Relaxed structures from a DFT study of the Cu vacancy on Al-terminated C2/m CuAl(110)

They can include metastable forms and reference structures, such as a clean host or a free molecule. Learned potentials proposed many of the starting structures, and made any amorphous part.

A slab (Al91Cu76), relaxed in r2SCAN with the first 77 atoms held:
167
Lattice="16.3583 5.7622 0 -11.5457 11.5244 0 0 0 24" pbc="T T F"
Cu 2.035 2.912 6.5
Cu -6.899 8.674 6.5
Cu -0.576 8.674 6.5
Cu 5.747 8.674 6.5
Cu 12.07 8.674 6.5
Cu -3.187 14.436 6.5
Cu 3.136 14.436 6.5
Al -2.023 4.422 6.949
Al 4.3 4.422 6.949
Al 10.623 4.422 6.949
Al -4.635 10.184 6.949
Al 1.688 10.184 6.949
Al 8.012 10.184 6.949
Al 5.4 15.947 6.949
Al 3.817 1.618 7.41
Al -5.118 7.38 7.41
Al 1.205 7.38 7.41
Al 7.528 7.38 7.41
Al 13.852 7.38 7.41
Al -1.406 13.143 7.41
Al 4.917 13.143 7.41
Al 0.722 4.576 7.87
Al 7.045 4.576 7.87
Al -8.212 10.339 7.87
Al -1.889 10.339 7.87
Al 4.434 10.338 7.87
Al 10.757 10.338 7.87
Al 1.823 16.101 7.87
Cu -3.337 6.087 8.319
Cu 2.986 6.087 8.319
Cu 9.309 6.087 8.319
Cu 15.633 6.087 8.319
Cu -5.948 11.849 8.319
Cu 0.375 11.849 8.319
Cu 6.698 11.849 8.319
Al 1.253 1.687 8.703
Al -1.358 7.449 8.703
Al 4.965 7.449 8.703
Al 11.289 7.449 8.703
Al -3.969 13.211 8.703
Al 2.354 13.211 8.703
Al 8.677 13.211 8.703
Cu -3.384 3.515 8.879
Cu 2.939 3.515 8.879
Cu 9.262 3.515 8.879
Cu -5.995 9.277 8.879
Cu 0.328 9.277 8.879
Cu 6.651 9.277 8.879
Cu 4.04 15.039 8.879
Cu -1.304 4.92 9.288
Cu 5.019 4.92 9.288
Cu 11.342 4.92 9.288
Cu -10.239 10.682 9.288
Cu -3.916 10.682 9.288
Cu 2.408 10.682 9.288
Cu 8.731 10.682 9.288
Cu -5.548 6.326 9.696
Cu 0.775 6.326 9.696
Cu 7.099 6.326 9.696
Cu 13.422 6.326 9.696
Cu -8.159 12.088 9.696
Cu -1.836 12.088 9.696
Cu 4.487 12.088 9.696
Al -1.251 2.392 9.873
Al 5.072 2.392 9.873
Al -3.862 8.154 9.873
Al 2.461 8.154 9.873
Al 8.784 8.154 9.873
Al -0.15 13.916 9.873
Al 6.173 13.916 9.873
Cu 0.728 3.753 10.257
Cu 7.051 3.753 10.257
Cu -8.206 9.516 10.257
Cu -1.883 9.516 10.257
Cu 4.44 9.516 10.257
Cu 10.763 9.516 10.257
Cu 1.829 15.278 10.257
Al -3.314 5.256 10.72
Al 3.037 5.294 10.711
Al 9.345 5.259 10.73
Al 0.416 11.04 10.728
Al 6.726 11.016 10.721
Al -5.941 11.051 10.732
Al 4.125 16.78 10.714
Al 2.509 2.442 11.21
Al -6.395 8.212 11.169
Al -0.072 8.24 11.174
Al 6.242 8.204 11.174
Al 12.562 8.198 11.169
Al -2.696 13.976 11.175
Al 3.639 13.964 11.168
Al -0.609 5.503 11.633
Al 5.744 5.439 11.699
Al 12.091 5.455 11.704
Al -9.501 11.157 11.671
Al -3.188 11.216 11.678
Al 3.138 11.215 11.698
Al 9.46 11.201 11.673
Cu -4.627 6.9 12.087
Cu 1.679 6.929 12.096
Cu 8.015 6.89 12.09
Cu 14.394 6.93 12.066
Cu 5.407 12.645 12.085
Cu -0.926 12.663 12.087
Cu -7.311 12.647 12.21
Al 6.299 2.525 12.343
Al 1.101 14.043 12.34
Al -2.596 8.309 12.36
Al 3.706 8.291 12.364
Al 10.045 8.276 12.365
Al 7.435 14.026 12.361
Cu 1.594 4.461 12.481
Al -0.012 2.539 12.611
Cu 7.986 4.346 12.6
Cu -7.246 10.076 12.615
Cu -0.929 10.143 12.597
Cu 5.389 10.1 12.596
Cu 11.717 10.108 12.603
Cu 2.783 15.846 12.566
Cu -2.625 5.79 13.139
Cu -5.21 11.534 13.129
Cu 7.417 11.492 13.147
Cu 4.83 17.232 13.131
Cu 10.027 5.742 13.161
Cu 3.694 5.757 13.162
Cu 1.102 11.53 13.177
Cu -6.943 7.164 13.544
Al -2.571 3.154 13.575
Cu -0.604 7.202 13.611
Cu 5.676 7.205 13.585
Cu 11.998 7.173 13.646
Al 7.529 8.941 13.614
Al -5.128 8.974 13.61
Al 1.201 8.968 13.634
Cu -3.248 12.977 13.578
Cu 3.073 12.991 13.599
Al -1.415 14.719 13.616
Al 4.939 14.695 13.613
Al 3.707 3.25 13.656
Al 1.955 1.191 14.015
Cu 5.795 4.464 14.025
Cu 12.159 4.466 13.995
Cu -9.371 10.2 14.05
Cu 3.223 10.246 14.021
Cu 9.539 10.248 13.996
Cu -3.102 10.266 14.002
Al -0.667 4.732 14.307
Al 14.11 6.078 14.389
Al 1.522 6.038 14.543
Al -4.924 6.078 14.528
Al 7.696 6.07 14.518
Al 5.088 11.832 14.512
Al -1.212 11.862 14.532
Cu 1.399 3.468 14.654
Al -7.296 11.567 14.688
Al -5.609 13.439 14.926
Al 9.684 7.614 14.966
Al -2.962 7.663 14.96
Al 3.406 7.671 14.983
Al 7.085 13.33 14.959
Al 0.773 13.447 14.95
Al 7.891 3.507 15.07
Al -1.038 9.295 15.073
Al 5.321 9.286 15.085
Al 11.584 9.265 15.09
Al 2.712 15.098 15.076
Al -7.3 9.062 15.191

A slab (Al91Cu76), relaxed in r2SCAN with the first 77 atoms held:
167
Lattice="16.3583 5.7622 0 -11.5457 11.5244 0 0 0 24" pbc="T T F"
Cu 2.035 2.912 6.5
Cu -6.899 8.674 6.5
Cu -0.576 8.674 6.5
Cu 5.747 8.674 6.5
Cu 12.07 8.674 6.5
Cu -3.187 14.436 6.5
Cu 3.136 14.436 6.5
Al -2.023 4.422 6.949
Al 4.3 4.422 6.949
Al 10.623 4.422 6.949
Al -4.635 10.184 6.949
Al 1.688 10.184 6.949
Al 8.012 10.184 6.949
Al 5.4 15.947 6.949
Al 3.817 1.618 7.41
Al -5.118 7.38 7.41
Al 1.205 7.38 7.41
Al 7.528 7.38 7.41
Al 13.852 7.38 7.41
Al -1.406 13.143 7.41
Al 4.917 13.143 7.41
Al 0.722 4.576 7.87
Al 7.045 4.576 7.87
Al -8.212 10.339 7.87
Al -1.889 10.339 7.87
Al 4.434 10.338 7.87
Al 10.757 10.338 7.87
Al 1.823 16.101 7.87
Cu -3.337 6.087 8.319
Cu 2.986 6.087 8.319
Cu 9.309 6.087 8.319
Cu 15.633 6.087 8.319
Cu -5.948 11.849 8.319
Cu 0.375 11.849 8.319
Cu 6.698 11.849 8.319
Al 1.253 1.687 8.703
Al -1.358 7.449 8.703
Al 4.965 7.449 8.703
Al 11.289 7.449 8.703
Al -3.969 13.211 8.703
Al 2.354 13.211 8.703
Al 8.677 13.211 8.703
Cu -3.384 3.515 8.879
Cu 2.939 3.515 8.879
Cu 9.262 3.515 8.879
Cu -5.995 9.277 8.879
Cu 0.328 9.277 8.879
Cu 6.651 9.277 8.879
Cu 4.04 15.039 8.879
Cu -1.304 4.92 9.288
Cu 5.019 4.92 9.288
Cu 11.342 4.92 9.288
Cu -10.239 10.682 9.288
Cu -3.916 10.682 9.288
Cu 2.408 10.682 9.288
Cu 8.731 10.682 9.288
Cu -5.548 6.326 9.696
Cu 0.775 6.326 9.696
Cu 7.099 6.326 9.696
Cu 13.422 6.326 9.696
Cu -8.159 12.088 9.696
Cu -1.836 12.088 9.696
Cu 4.487 12.088 9.696
Al -1.251 2.392 9.873
Al 5.072 2.392 9.873
Al -3.862 8.154 9.873
Al 2.461 8.154 9.873
Al 8.784 8.154 9.873
Al -0.15 13.916 9.873
Al 6.173 13.916 9.873
Cu 0.728 3.753 10.257
Cu 7.051 3.753 10.257
Cu -8.206 9.516 10.257
Cu -1.883 9.516 10.257
Cu 4.44 9.516 10.257
Cu 10.763 9.516 10.257
Cu 1.829 15.278 10.257
Al -3.309 5.261 10.726
Al 3.017 5.275 10.713
Al 9.342 5.262 10.726
Al -5.904 11.017 10.722
Al 0.408 11.021 10.725
Al 6.733 11.026 10.728
Al 4.137 16.789 10.746
Al 2.554 2.461 11.158
Al -6.405 8.219 11.18
Al -0.078 8.203 11.177
Al 6.243 8.208 11.175
Al 12.569 8.205 11.177
Al -2.685 13.968 11.174
Al 3.631 13.972 11.176
Al -0.578 5.432 11.687
Al 5.749 5.446 11.678
Al 12.07 5.443 11.69
Al -3.192 11.2 11.692
Al 3.13 11.204 11.687
Al 9.457 11.212 11.69
Al -9.504 11.314 11.764
Cu -7.196 12.688 12.035
Cu -4.64 6.899 12.095
Cu 1.686 6.88 12.099
Cu 8.011 6.893 12.095
Cu 14.349 6.901 12.097
Cu 5.395 12.647 12.091
Cu -0.919 12.652 12.094
Al 7.425 14.033 12.332
Al 0.111 2.412 12.385
Al 6.352 2.526 12.354
Al -2.603 8.278 12.359
Al 3.709 8.294 12.363
Al 10.028 8.29 12.359
Al 1.099 14.045 12.359
Cu 1.68 4.339 12.577
Cu 8.002 4.348 12.593
Cu -0.936 10.109 12.591
Cu 5.387 10.112 12.596
Cu 11.708 10.112 12.599
Cu -7.301 10.156 12.567
Cu 2.762 15.873 12.59
Cu 3.711 5.766 13.135
Cu -2.616 5.744 13.152
Cu 10.021 5.733 13.161
Cu -5.252 11.481 13.169
Cu 1.088 11.498 13.165
Cu 7.419 11.509 13.166
Cu 4.813 17.272 13.203
Al 3.793 3.202 13.518
Al -2.531 3.193 13.612
Cu -6.968 7.199 13.602
Cu -0.631 7.168 13.593
Cu 5.691 7.19 13.584
Cu 11.986 7.192 13.574
Al -5.135 8.95 13.612
Al 1.199 8.936 13.614
Al 7.513 8.952 13.614
Cu -3.268 12.916 13.598
Cu 3.067 12.937 13.599
Al -1.45 14.695 13.638
Al 4.879 14.702 13.607
Cu -0.477 4.434 14.005
Cu 5.804 4.49 13.99
Cu 12.123 4.46 14.014
Cu -9.468 10.157 14.007
Cu -3.109 10.226 14.015
Cu 3.212 10.25 14.011
Cu 9.526 10.245 14.013
Al -7.895 12.002 14.347
Al 1.399 6.009 14.526
Al 7.712 6.036 14.525
Al 14 6.05 14.509
Al -4.936 6.061 14.523
Al -1.232 11.817 14.525
Al 5.12 11.83 14.531
Al -5.715 13.333 14.904
Al 7.11 13.417 14.93
Al -0.463 1.902 14.974
Al 1.597 3.328 14.95
Al 7.792 3.433 15.046
Al -2.95 7.612 14.952
Al 3.375 7.589 14.952
Al 9.684 7.604 14.952
Al -7.359 9.396 15.014
Al 0.745 13.376 14.951
Al -1.034 9.248 15.063
Al 5.269 9.253 15.067
Al 11.583 9.254 15.067
Al 2.654 15.015 15.066

A slab (Al91Cu76), relaxed in r2SCAN with the first 77 atoms held:
167
Lattice="16.3583 5.7622 0 -11.5457 11.5244 0 0 0 24" pbc="T T F"
Cu 2.035 2.912 6.5
Cu -6.899 8.674 6.5
Cu -0.576 8.674 6.5
Cu 5.747 8.674 6.5
Cu 12.07 8.674 6.5
Cu -3.187 14.436 6.5
Cu 3.136 14.436 6.5
Al -2.023 4.422 6.949
Al 4.3 4.422 6.949
Al 10.623 4.422 6.949
Al -4.635 10.184 6.949
Al 1.688 10.184 6.949
Al 8.012 10.184 6.949
Al 5.4 15.947 6.949
Al 3.817 1.618 7.41
Al -5.118 7.38 7.41
Al 1.205 7.38 7.41
Al 7.528 7.38 7.41
Al 13.852 7.38 7.41
Al -1.406 13.143 7.41
Al 4.917 13.143 7.41
Al 0.722 4.576 7.87
Al 7.045 4.576 7.87
Al -8.212 10.339 7.87
Al -1.889 10.339 7.87
Al 4.434 10.338 7.87
Al 10.757 10.338 7.87
Al 1.823 16.101 7.87
Cu -3.337 6.087 8.319
Cu 2.986 6.087 8.319
Cu 9.309 6.087 8.319
Cu 15.633 6.087 8.319
Cu -5.948 11.849 8.319
Cu 0.375 11.849 8.319
Cu 6.698 11.849 8.319
Al 1.253 1.687 8.703
Al -1.358 7.449 8.703
Al 4.965 7.449 8.703
Al 11.289 7.449 8.703
Al -3.969 13.211 8.703
Al 2.354 13.211 8.703
Al 8.677 13.211 8.703
Cu -3.384 3.515 8.879
Cu 2.939 3.515 8.879
Cu 9.262 3.515 8.879
Cu -5.995 9.277 8.879
Cu 0.328 9.277 8.879
Cu 6.651 9.277 8.879
Cu 4.04 15.039 8.879
Cu -1.304 4.92 9.288
Cu 5.019 4.92 9.288
Cu 11.342 4.92 9.288
Cu -10.239 10.682 9.288
Cu -3.916 10.682 9.288
Cu 2.408 10.682 9.288
Cu 8.731 10.682 9.288
Cu -5.548 6.326 9.696
Cu 0.775 6.326 9.696
Cu 7.099 6.326 9.696
Cu 13.422 6.326 9.696
Cu -8.159 12.088 9.696
Cu -1.836 12.088 9.696
Cu 4.487 12.088 9.696
Al -1.251 2.392 9.873
Al 5.072 2.392 9.873
Al -3.862 8.154 9.873
Al 2.461 8.154 9.873
Al 8.784 8.154 9.873
Al -0.15 13.916 9.873
Al 6.173 13.916 9.873
Cu 0.728 3.753 10.257
Cu 7.051 3.753 10.257
Cu -8.206 9.516 10.257
Cu -1.883 9.516 10.257
Cu 4.44 9.516 10.257
Cu 10.763 9.516 10.257
Cu 1.829 15.278 10.257
Al -3.297 5.266 10.718
Al 3.046 5.301 10.706
Al 9.342 5.26 10.727
Al -5.932 11.041 10.729
Al 0.405 11.022 10.723
Al 6.731 11.023 10.726
Al 4.127 16.803 10.731
Al 2.547 2.445 11.187
Al -6.408 8.214 11.17
Al -0.088 8.204 11.152
Al 6.248 8.205 11.176
Al 12.575 8.204 11.172
Al -2.69 13.972 11.176
Al 3.641 13.974 11.177
Al 5.759 5.44 11.691
Al 12.083 5.447 11.688
Al -9.512 11.188 11.678
Al -3.182 11.217 11.687
Al 3.13 11.206 11.683
Al 9.456 11.195 11.683
Al -0.56 5.402 11.808
Cu -4.651 6.903 12.063
Cu 1.679 6.911 12.089
Cu 8.021 6.893 12.091
Cu 14.362 6.911 12.116
Cu 5.401 12.647 12.097
Cu -0.919 12.653 12.086
Cu -7.283 12.642 12.181
Al 6.301 2.536 12.346
Al -2.65 8.327 12.34
Al 10.047 8.288 12.347
Al 0.028 2.541 12.415
Al 3.714 8.287 12.364
Al 1.109 14.043 12.354
Al 7.425 14.033 12.367
Cu 1.699 4.402 12.509
Cu 8 4.347 12.604
Cu -7.258 10.087 12.612
Cu -0.933 10.096 12.599
Cu 5.39 10.099 12.595
Cu 11.728 10.12 12.582
Cu 2.786 15.865 12.593
Cu -2.638 5.835 13.099
Cu 3.72 5.773 13.133
Cu -5.216 11.532 13.137
Cu 10.045 5.755 13.156
Cu 1.088 11.51 13.155
Cu 7.419 11.486 13.159
Cu 4.821 17.258 13.168
Al -2.391 3.329 13.536
Cu 12.049 7.214 13.542
Cu -0.652 7.301 13.527
Al 3.715 3.259 13.637
Cu -6.953 7.165 13.554
Cu 5.706 7.184 13.592
Al 7.531 8.944 13.64
Al -5.142 8.965 13.621
Al 1.198 8.966 13.601
Cu 3.075 12.939 13.585
Cu -3.259 12.982 13.58
Al -1.412 14.717 13.612
Al 4.918 14.699 13.63
Cu 5.806 4.478 14.026
Cu 12.155 4.473 14.004
Cu -9.387 10.211 14.044
Cu -3.111 10.246 14.013
Cu 3.204 10.247 14.008
Cu 9.575 10.223 14.017
Al 1.934 1.214 14.062
Al 1.296 5.936 14.459
Al 14.049 6.046 14.517
Al -4.912 6.083 14.501
Al 7.747 6.071 14.525
Al -1.235 11.847 14.512
Al 5.094 11.795 14.524
Cu 1.319 3.482 14.69
Al -7.312 11.586 14.676
Al -2.93 7.648 14.938
Al 3.293 7.564 14.937
Al 9.76 7.636 14.943
Al -5.619 13.457 14.93
Al 11.712 9.268 15.029
Al 7.066 13.329 14.962
Al 0.761 13.381 14.951
Al -0.505 2.007 15.074
Al 7.896 3.506 15.078
Al 5.228 9.209 15.053
Al -1.024 9.298 15.094
Al 2.674 15.008 15.067
Al -7.328 9.077 15.182

A slab (Al91Cu76), relaxed in r2SCAN with the first 77 atoms held:
167
Lattice="16.3583 5.7622 0 -11.5457 11.5244 0 0 0 24" pbc="T T F"
Cu 2.035 2.912 6.5
Cu -6.899 8.674 6.5
Cu -0.576 8.674 6.5
Cu 5.747 8.674 6.5
Cu 12.07 8.674 6.5
Cu -3.187 14.436 6.5
Cu 3.136 14.436 6.5
Al -2.023 4.422 6.949
Al 4.3 4.422 6.949
Al 10.623 4.422 6.949
Al -4.635 10.184 6.949
Al 1.688 10.184 6.949
Al 8.012 10.184 6.949
Al 5.4 15.947 6.949
Al 3.817 1.618 7.41
Al -5.118 7.38 7.41
Al 1.205 7.38 7.41
Al 7.528 7.38 7.41
Al 13.852 7.38 7.41
Al -1.406 13.143 7.41
Al 4.917 13.143 7.41
Al 0.722 4.576 7.87
Al 7.045 4.576 7.87
Al -8.212 10.339 7.87
Al -1.889 10.339 7.87
Al 4.434 10.338 7.87
Al 10.757 10.338 7.87
Al 1.823 16.101 7.87
Cu -3.337 6.087 8.319
Cu 2.986 6.087 8.319
Cu 9.309 6.087 8.319
Cu 15.633 6.087 8.319
Cu -5.948 11.849 8.319
Cu 0.375 11.849 8.319
Cu 6.698 11.849 8.319
Al 1.253 1.687 8.703
Al -1.358 7.449 8.703
Al 4.965 7.449 8.703
Al 11.289 7.449 8.703
Al -3.969 13.211 8.703
Al 2.354 13.211 8.703
Al 8.677 13.211 8.703
Cu -3.384 3.515 8.879
Cu 2.939 3.515 8.879
Cu 9.262 3.515 8.879
Cu -5.995 9.277 8.879
Cu 0.328 9.277 8.879
Cu 6.651 9.277 8.879
Cu 4.04 15.039 8.879
Cu -1.304 4.92 9.288
Cu 5.019 4.92 9.288
Cu 11.342 4.92 9.288
Cu -10.239 10.682 9.288
Cu -3.916 10.682 9.288
Cu 2.408 10.682 9.288
Cu 8.731 10.682 9.288
Cu -5.548 6.326 9.696
Cu 0.775 6.326 9.696
Cu 7.099 6.326 9.696
Cu 13.422 6.326 9.696
Cu -8.159 12.088 9.696
Cu -1.836 12.088 9.696
Cu 4.487 12.088 9.696
Al -1.251 2.392 9.873
Al 5.072 2.392 9.873
Al -3.862 8.154 9.873
Al 2.461 8.154 9.873
Al 8.784 8.154 9.873
Al -0.15 13.916 9.873
Al 6.173 13.916 9.873
Cu 0.728 3.753 10.257
Cu 7.051 3.753 10.257
Cu -8.206 9.516 10.257
Cu -1.883 9.516 10.257
Cu 4.44 9.516 10.257
Cu 10.763 9.516 10.257
Cu 1.829 15.278 10.257
Al -3.307 5.245 10.726
Al 3.005 5.26 10.735
Al 9.329 5.258 10.727
Al -5.929 11.031 10.735
Al 0.418 11.034 10.731
Al 6.726 11.023 10.72
Al 4.125 16.791 10.728
Al 2.544 2.458 11.21
Al -6.384 8.207 11.156
Al -0.068 8.232 11.187
Al 6.241 8.21 11.174
Al 12.564 8.205 11.184
Al -2.688 13.974 11.177
Al 3.63 13.974 11.181
Al -0.597 5.49 11.626
Al 5.735 5.449 11.687
Al 12.068 5.449 11.691
Al -9.497 11.209 11.688
Al -3.196 11.209 11.688
Al 3.142 11.214 11.7
Al 9.452 11.199 11.664
Cu -4.614 6.882 12.075
Cu 1.682 6.903 12.104
Cu 8.006 6.891 12.1
Cu 14.354 6.905 12.084
Cu -0.916 12.667 12.095
Cu 5.399 12.657 12.095
Cu -7.273 12.626 12.165
Al 0.042 2.495 12.329
Al 6.312 2.493 12.349
Al 7.42 14.024 12.257
Al -2.594 8.287 12.371
Al 3.71 8.302 12.36
Al 10.037 8.283 12.367
Al 1.103 14.062 12.365
Cu 7.973 4.336 12.6
Cu 1.598 4.394 12.632
Cu -7.237 10.02 12.627
Cu -0.933 10.139 12.596
Cu 5.393 10.121 12.599
Cu 11.71 10.12 12.62
Cu 2.774 15.881 12.591
Cu -2.62 5.74 13.183
Cu 10.007 5.723 13.154
Cu 3.703 5.766 13.156
Cu -5.232 11.465 13.184
Cu 1.106 11.533 13.173
Cu 7.427 11.524 13.154
Cu 4.804 17.253 13.165
Cu -6.954 7.218 13.479
Al 3.713 3.198 13.636
Cu 11.963 7.149 13.624
Cu -0.598 7.168 13.632
Cu 5.683 7.221 13.586
Al -5.15 8.937 13.643
Al 1.213 8.978 13.626
Al 7.528 8.952 13.597
Cu -3.257 12.943 13.583
Cu 3.093 12.976 13.621
Al -1.427 14.714 13.641
Al 4.94 14.701 13.645
Al -2.594 3.092 13.668
Cu 5.778 4.459 14.001
Cu 12.152 4.506 14.014
Cu -9.373 10.187 14.009
Cu -3.116 10.236 14.018
Cu 3.249 10.272 14.025
Cu 9.522 10.265 13.989
Al 1.878 1.145 14.165
Al -0.607 4.65 14.246
Al 7.686 6.036 14.523
Al -4.993 6.127 14.542
Al 14.119 6.125 14.531
Al -1.22 11.844 14.531
Al 5.186 11.895 14.526
Al 1.528 6.109 14.581
Al -7.354 11.456 14.616
Cu -0.464 2.113 14.661
Al 7.268 13.552 14.826
Al -5.672 13.363 14.924
Al 9.681 7.577 14.962
Al -2.977 7.653 14.966
Al 3.447 7.705 14.98
Al 0.763 13.417 14.962
Al 7.828 3.452 15.056
Al -1.038 9.271 15.061
Al 5.354 9.338 15.093
Al 11.532 9.285 15.087
Al 2.676 15.079 15.061
Al 1.521 3.51 15.229

A slab (Al91Cu76), relaxed in r2SCAN with the first 77 atoms held:
167
Lattice="16.3583 5.7622 0 -11.5457 11.5244 0 0 0 24" pbc="T T F"
Cu 2.035 2.912 6.5
Cu -6.899 8.674 6.5
Cu -0.576 8.674 6.5
Cu 5.747 8.674 6.5
Cu 12.07 8.674 6.5
Cu -3.187 14.436 6.5
Cu 3.136 14.436 6.5
Al -2.023 4.422 6.949
Al 4.3 4.422 6.949
Al 10.623 4.422 6.949
Al -4.635 10.184 6.949
Al 1.688 10.184 6.949
Al 8.012 10.184 6.949
Al 5.4 15.947 6.949
Al 3.817 1.618 7.41
Al -5.118 7.38 7.41
Al 1.205 7.38 7.41
Al 7.528 7.38 7.41
Al 13.852 7.38 7.41
Al -1.406 13.143 7.41
Al 4.917 13.143 7.41
Al 0.722 4.576 7.87
Al 7.045 4.576 7.87
Al -8.212 10.339 7.87
Al -1.889 10.339 7.87
Al 4.434 10.338 7.87
Al 10.757 10.338 7.87
Al 1.823 16.101 7.87
Cu -3.337 6.087 8.319
Cu 2.986 6.087 8.319
Cu 9.309 6.087 8.319
Cu 15.633 6.087 8.319
Cu -5.948 11.849 8.319
Cu 0.375 11.849 8.319
Cu 6.698 11.849 8.319
Al 1.253 1.687 8.703
Al -1.358 7.449 8.703
Al 4.965 7.449 8.703
Al 11.289 7.449 8.703
Al -3.969 13.211 8.703
Al 2.354 13.211 8.703
Al 8.677 13.211 8.703
Cu -3.384 3.515 8.879
Cu 2.939 3.515 8.879
Cu 9.262 3.515 8.879
Cu -5.995 9.277 8.879
Cu 0.328 9.277 8.879
Cu 6.651 9.277 8.879
Cu 4.04 15.039 8.879
Cu -1.304 4.92 9.288
Cu 5.019 4.92 9.288
Cu 11.342 4.92 9.288
Cu -10.239 10.682 9.288
Cu -3.916 10.682 9.288
Cu 2.408 10.682 9.288
Cu 8.731 10.682 9.288
Cu -5.548 6.326 9.696
Cu 0.775 6.326 9.696
Cu 7.099 6.326 9.696
Cu 13.422 6.326 9.696
Cu -8.159 12.088 9.696
Cu -1.836 12.088 9.696
Cu 4.487 12.088 9.696
Al -1.251 2.392 9.873
Al 5.072 2.392 9.873
Al -3.862 8.154 9.873
Al 2.461 8.154 9.873
Al 8.784 8.154 9.873
Al -0.15 13.916 9.873
Al 6.173 13.916 9.873
Cu 0.728 3.753 10.257
Cu 7.051 3.753 10.257
Cu -8.206 9.516 10.257
Cu -1.883 9.516 10.257
Cu 4.44 9.516 10.257
Cu 10.763 9.516 10.257
Cu 1.829 15.278 10.257
Al -3.301 5.253 10.727
Al 3.026 5.273 10.724
Al 9.343 5.258 10.727
Al -5.936 11.003 10.749
Al 0.409 11.02 10.729
Al 6.724 11.023 10.719
Al 4.128 16.785 10.731
Al 2.542 2.457 11.18
Al -6.401 8.219 11.175
Al -0.085 8.209 11.18
Al 6.246 8.212 11.176
Al 12.573 8.21 11.177
Al -2.69 13.969 11.173
Al 3.619 13.958 11.17
Al 5.745 5.447 11.688
Al -0.584 5.45 11.694
Al 12.076 5.454 11.689
Al -9.494 11.205 11.667
Al -3.198 11.207 11.694
Al 3.138 11.202 11.695
Al 9.457 11.207 11.67
Cu -4.623 6.892 12.065
Cu 1.691 6.896 12.089
Cu 8.018 6.895 12.087
Cu 14.353 6.895 12.1
Cu -7.253 12.647 12.086
Cu -0.916 12.658 12.092
Cu 5.403 12.658 12.105
Al 7.422 14.027 12.277
Al 0.019 2.522 12.368
Al 6.319 2.513 12.368
Al -2.625 8.3 12.364
Al 3.718 8.29 12.358
Al 10.04 8.292 12.355
Al 1.11 14.051 12.372
Cu 8.003 4.348 12.597
Cu 1.684 4.362 12.59
Cu -0.943 10.114 12.598
Cu 5.39 10.115 12.602
Cu 11.704 10.128 12.599
Cu 2.789 15.876 12.597
Cu -7.299 10.07 12.711
Cu 7.427 11.496 13.143
Cu 3.708 5.745 13.17
Cu -2.635 5.758 13.185
Cu 10.036 5.754 13.16
Cu -5.242 11.488 13.194
Cu 1.09 11.503 13.165
Cu 4.843 17.235 13.181
Cu -6.977 7.23 13.495
Cu 1.996 1.417 13.62
Al -2.506 3.191 13.607
Al 3.825 3.179 13.631
Cu -0.643 7.197 13.588
Cu 5.686 7.199 13.588
Cu 12.011 7.21 13.593
Al 7.525 8.943 13.623
Al 1.201 8.951 13.615
Cu 3.07 12.926 13.626
Cu -3.254 12.964 13.581
Al -1.404 14.716 13.601
Al 4.878 14.658 13.598
Al -5.17 8.948 13.651
Cu -0.491 4.486 14.013
Cu 5.844 4.489 14.012
Cu 12.153 4.493 14.007
Cu -3.133 10.237 14.027
Cu 3.225 10.249 14.019
Cu 9.536 10.248 14.001
Al -9.43 10.331 14.3
Al -5.003 6.141 14.518
Al 1.392 6.079 14.523
Al 7.726 6.093 14.519
Al 14.041 6.073 14.527
Al -1.239 11.832 14.521
Al 5.156 11.842 14.536
Al -7.411 11.862 14.526
Al 7.251 13.427 14.871
Al -0.34 1.874 14.963
Al -2.978 7.648 14.956
Al 3.379 7.636 14.957
Al 9.727 7.639 14.959
Al -5.492 13.424 14.999
Al 0.752 13.371 14.967
Al 1.581 3.512 15.066
Al 7.944 3.539 15.084
Al -1.045 9.265 15.061
Al 5.295 9.273 15.082
Al 11.621 9.319 15.062
Al 2.652 15.022 15.069
